Relaxed structures: I4/mmm Ba2HfS4(110) on I4/mmm Ba2ZrS4(110)

1 cell of Ba2HfS4(110) on 1 of Ba2ZrS4(110), with [1-10] along [1-10]; the film is strained by +0.7% and +0.2% in the plane and −0.3% along its normal. The learned potential PET-MAD placed the film on the substrate, for up to three pairs of terminations. DFT then relaxed up to 6 Å on each side of the interface, with the rest of the substrate held and the rest of the film rigid, and the same atoms of each slab alone.

The interface (28 Ba, 7 Hf, 56 S and 7 Zr atoms), relaxed in r2SCAN+rVV10:
98
Lattice="7.0123 0 0 -3.5062 7.8818 0 0 0 61.44" pbc="T T F"
S 4.852 0.002 6.541
Zr 3.24 7.876 7.984
S 0.225 2.466 8.095
S 3.738 5.41 8.081
Ba 3.608 2.323 8.298
Ba 0.101 5.553 8.303
S 1.92 -0.001 9.615
S 1.935 7.87 9.986
Zr -0.05 7.878 11.518
Ba 0.066 2.213 11.595
S 3.533 2.592 11.571
S 0.017 5.284 11.579
Ba 3.579 5.662 11.601
S 1.753 0 13.303
S 5.259 0 13.303
Zr 0 0 15.056
Ba 3.506 2.236 15.056
S 0 2.579 15.056
S 3.506 5.303 15.056
Ba 0 5.645 15.056
S 1.753 0 16.809
S 5.259 0 16.809
Zr 3.506 0 18.562
Ba 0 2.236 18.562
S 3.506 2.579 18.562
S 0 5.303 18.562
Ba 3.506 5.645 18.562
S 1.753 0 20.315
S 5.259 0 20.315
Zr 0 0 22.068
Ba 3.506 2.236 22.068
S 0 2.579 22.068
S 3.506 5.303 22.068
Ba 0 5.645 22.068
S 1.753 0 23.821
S 5.259 0 23.821
Zr 3.506 0.005 25.578
Ba -0.001 2.24 25.568
S 3.51 2.585 25.569
S -0.006 5.308 25.581
Ba 3.512 5.653 25.574
S 1.75 0.016 27.328
S 5.266 0.002 27.324
Zr -0.001 0.013 29.089
Ba 3.514 2.246 29.075
S -0.01 2.592 29.079
S 3.517 5.315 29.09
Ba -0.007 5.659 29.076
S 1.766 0.027 30.831
S 5.245 0.009 30.83
Hf 3.504 0.012 32.576
Ba -0.007 2.258 32.566
S 3.515 2.574 32.577
S -0.006 5.337 32.566
Ba 3.509 5.654 32.559
S 1.75 0.011 34.303
S 5.265 0.009 34.3
Hf -0.001 0.017 36.04
Ba 3.505 2.261 36.032
S 0.001 2.578 36.029
S 3.505 5.341 36.049
Ba 0 5.658 36.042
S 1.752 0.026 37.772
S 5.259 0.026 37.772
Hf 3.506 0.026 39.507
Ba -0.002 2.267 39.508
S 3.507 2.592 39.51
S -0.002 5.341 39.504
Ba 3.506 5.667 39.507
S 1.752 0.026 41.242
S 5.259 0.026 41.242
Hf -0.001 0.026 42.978
Ba 3.505 2.267 42.978
S 0 2.592 42.98
S 3.504 5.341 42.975
Ba 0 5.667 42.977
S 1.752 0.026 44.713
S 5.259 0.026 44.713
Hf 3.506 0.026 46.448
Ba -0.002 2.267 46.448
S -0.002 5.341 46.445
Ba 3.506 5.667 46.448
S 3.507 2.592 46.451
S 1.752 0.026 48.183
S 5.259 0.026 48.183
Ba 3.587 2.248 49.877
S 0.016 2.597 49.893
S 3.521 5.33 49.887
Ba 0.081 5.68 49.873
Hf 6.963 0.021 49.952
S 1.944 0.022 51.447
S 5.448 0.021 51.859
Ba 0.123 2.354 53.165
Ba 3.638 5.575 53.165
S 3.717 2.478 53.343
Hf 3.242 0.023 53.427
S 0.204 5.451 53.355
S 1.39 0.032 54.893

The strained slab of I4/mmm Ba2HfS4(110) alone (14 Ba, 7 Hf and 28 S atoms), relaxed in r2SCAN+rVV10:
49
Lattice="7.0123 0 0 -3.5062 7.8818 0 0 0 38.4" pbc="T T F"
S 1.387 0.035 7.286
Hf 3.234 0.032 8.748
S 3.727 2.488 8.847
S 0.219 5.458 8.84
Ba 0.113 2.361 9.008
Ba 3.623 5.585 9.007
S 5.444 0.03 10.333
S 1.928 0.029 10.721
Hf 6.966 0.031 12.229
Ba 3.587 2.258 12.297
S 0.022 2.603 12.288
S 3.525 5.342 12.291
Ba 0.082 5.686 12.301
S 1.752 0.033 13.994
S 5.259 0.034 13.994
Hf 3.506 0.034 15.729
Ba -0.002 2.274 15.729
S 3.507 2.6 15.732
S -0.002 5.349 15.726
Ba 3.506 5.674 15.729
S 1.752 0.034 17.464
S 5.259 0.033 17.464
Hf -0.001 0.034 19.2
Ba 3.505 2.274 19.2
S 0 2.6 19.202
S 3.505 5.349 19.197
Ba 0 5.674 19.199
S 1.752 0.033 20.935
S 5.259 0.034 20.935
Hf 3.506 0.034 22.67
Ba -0.002 2.274 22.67
S 3.507 2.6 22.673
S -0.002 5.349 22.667
Ba 3.506 5.674 22.67
S 1.752 0.034 24.405
S 5.259 0.033 24.405
Ba 3.588 2.256 26.098
S 0.016 2.605 26.115
S 3.521 5.338 26.109
Ba 0.081 5.688 26.095
Hf 6.963 0.028 26.174
S 1.944 0.029 27.669
S 5.448 0.028 28.081
Ba 0.123 2.361 29.386
Ba 3.638 5.583 29.387
Hf 3.242 0.03 29.648
S 3.717 2.486 29.565
S 0.205 5.459 29.576
S 1.391 0.039 31.115
